Relaxed surfaces of CdHgS2 (P-4m2)

Miller indices refer to the conventional cell with roughly a = 4.2 Å, c = 5.9 Å. A slab's termination, or an adsorbate's site, needn't be the most stable one. Unless it was free, the lattice is the bulk crystal's, which may come from another functional.

A (001) slab (6 Cd, 6 Hg and 12 S atoms), relaxed in r2SCAN+rVV10:
24
Lattice="5.8831 0 0 0 5.8831 0 0 0 31.9306" pbc="T T F"
Hg 2.942 0 8.414
S 4.584 1.642 8.596
S 1.299 4.241 8.596
Cd 0 0 10.101
Cd 2.942 2.942 10.101
S 1.514 1.428 11.565
S 4.369 4.455 11.565
Hg 0 2.942 12.914
Hg 2.942 0 13.172
S 4.452 1.511 14.522
S 1.431 4.372 14.522
Cd 0 0 15.965
Cd 2.942 2.942 15.965
S 1.511 1.431 17.409
S 4.372 4.452 17.409
Hg 0 2.942 18.759
Hg 2.942 0 19.016
S 4.455 1.514 20.366
S 1.428 4.369 20.366
Cd 0 0 21.829
Cd 2.942 2.942 21.829
S 1.642 1.299 23.335
S 4.241 4.584 23.335
Hg 0 2.942 23.516

A (001) slab (3 Cd, 3 Hg and 6 S atoms), relaxed in r2SCAN+rVV10 with the first 6 atoms held:
12
Lattice="4.16 0 0 0 4.16 0 0 0 30.4486" pbc="T T F"
Hg 2.08 2.08 11.558
S 2.08 0 13.04
Cd 0 0 14.483
S 0 2.08 15.927
Hg 2.08 2.08 17.408
S 2.08 0 18.89
S 2.08 0 7.286
Cd 0 0 8.594
S 0 2.08 10.137
Cd 0 0 20.319
S 0 2.08 21.806
Hg 2.08 2.08 23.339
